Relaxed crystal structures

Cs2As2OF10 (P21/m), relaxed in HSE06:
{"group": "P2_1/m", "cell": {"a": 5.784, "b": 10.837, "c": 9.262, "beta": 103.66}, "sites": [["Cs", "4f", 0.1666, 0.0099, 0.2509], ["As", "2e", 0.2996, 0.25, 0.619], ["As", "2e", 0.482, 0.25, 0.981], ["O", "2e", 0.5031, 0.25, 0.7935], ["F", "2e", 0.0449, 0.25, 0.6873], ["F", "2e", 0.114, 0.25, 0.4391], ["F", "2e", 0.4741, 0.25, 0.1686], ["F", "2e", 0.5396, 0.25, 0.5372], ["F", "4f", 0.291, 0.0877, 0.6116], ["F", "4f", 0.264, 0.1353, 0.9533], ["F", "4f", 0.2972, 0.637, 0.9787]]}

CsBiF6 (R-3), relaxed in HSE06:
{"group": "R-3", "cell": {"a": 8.198, "c": 8.464}, "sites": [["Bi", "3a", 0, 0, 0], ["Cs", "3b", 0, 0, 0.5], ["F", "18f", 0.069, 0.221, 0.1393]]}

Cs2NaBiF6 (Fm-3m), relaxed in HSE06:
{"group": "Fm-3m", "cell": {"a": 9.252}, "sites": [["Bi", "4a", 0, 0, 0], ["Na", "4b", 0.5, 0.5, 0.5], ["Cs", "8c", 0.25, 0.25, 0.25], ["F", "24e", 0.2447, 0, 0]]}

CsBi3F10 (Fm-3m), relaxed in HSE06:
{"group": "Fm-3m", "cell": {"a": 12.152}, "sites": [["Cs", "8c", 0.25, 0.25, 0.25], ["Bi", "24e", 0.2413, 0, 0], ["F", "32f", 0.1107, 0.1107, 0.1107], ["F", "48i", 0.5, 0.1624, 0.1624]]}

CsLuBiF7 (Cmcm), relaxed in HSE06:
{"group": "Cmcm", "cell": {"a": 7.116, "b": 11.723, "c": 8.888}, "sites": [["Cs", "4a", 0, 0, 0], ["Bi", "4c", 0, 0.3101, 0.25], ["Lu", "4c", 0, 0.6934, 0.25], ["F", "4c", 0, 0.5076, 0.25], ["F", "8g", 0.319, 0.3498, 0.25], ["F", "8g", 0.1962, 0.149, 0.25], ["F", "8f", 0, 0.2976, 0.9926]]}

CsBiScF7 (Cmcm), relaxed in HSE06:
{"group": "Cmcm", "cell": {"a": 6.957, "b": 11.517, "c": 8.669}, "sites": [["Cs", "4a", 0, 0, 0], ["Bi", "4c", 0, 0.3114, 0.25], ["Sc", "4c", 0, 0.6936, 0.25], ["F", "4c", 0, 0.5139, 0.25], ["F", "8g", 0.3248, 0.3469, 0.25], ["F", "8g", 0.2034, 0.149, 0.25], ["F", "8f", 0, 0.2998, 0.9845]]}

Cs2La3Bi3F20 (Fmm2), relaxed in HSE06:
{"group": "Fmm2", "cell": {"a": 12.278, "b": 12.315, "c": 12.341}, "sites": [["Cs", "8b", 0.25, 0.25, 0.25], ["Bi", "8d", 0.2425, 0, 0.0038], ["Bi", "4a", 0, 0, 0.2462], ["La", "8c", 0, 0.2383, 0.0009], ["La", "4a", 0, 0, 0.7619], ["F", "16e", 0.1122, 0.1107, 0.1087], ["F", "16e", 0.1094, 0.1116, 0.8881], ["F", "16e", 0.3344, 0.1586, 0.0018], ["F", "8d", 0.3311, 0, 0.1604], ["F", "8d", 0.343, 0, 0.8405], ["F", "8c", 0, 0.3355, 0.1651], ["F", "8c", 0, 0.3408, 0.8346]]}

CsBiAlF7 (P3), relaxed in r2SCAN:
{"group": "P3", "cell": {"a": 5.597, "c": 6.637}, "sites": [["Bi", "1a", 0, 0, 0.04], ["F", "1a", 0, 0, 0.3574], ["Al", "1b", "1/3", "2/3", -0.0588], ["Cs", "1c", "2/3", "1/3", 0.4961], ["F", "3d", 0.3835, 0.4303, 0.1045], ["F", "3d", 0.1001, 0.3695, 0.7994]]}

Cs2TlBiF6 (Fm-3m), relaxed in HSE06:
{"group": "Fm-3m", "cell": {"a": 9.899}, "sites": [["Bi", "4a", 0, 0, 0], ["Tl", "4b", 0.5, 0.5, 0.5], ["Cs", "8c", 0.25, 0.25, 0.25], ["F", "24e", 0.2278, 0, 0]]}
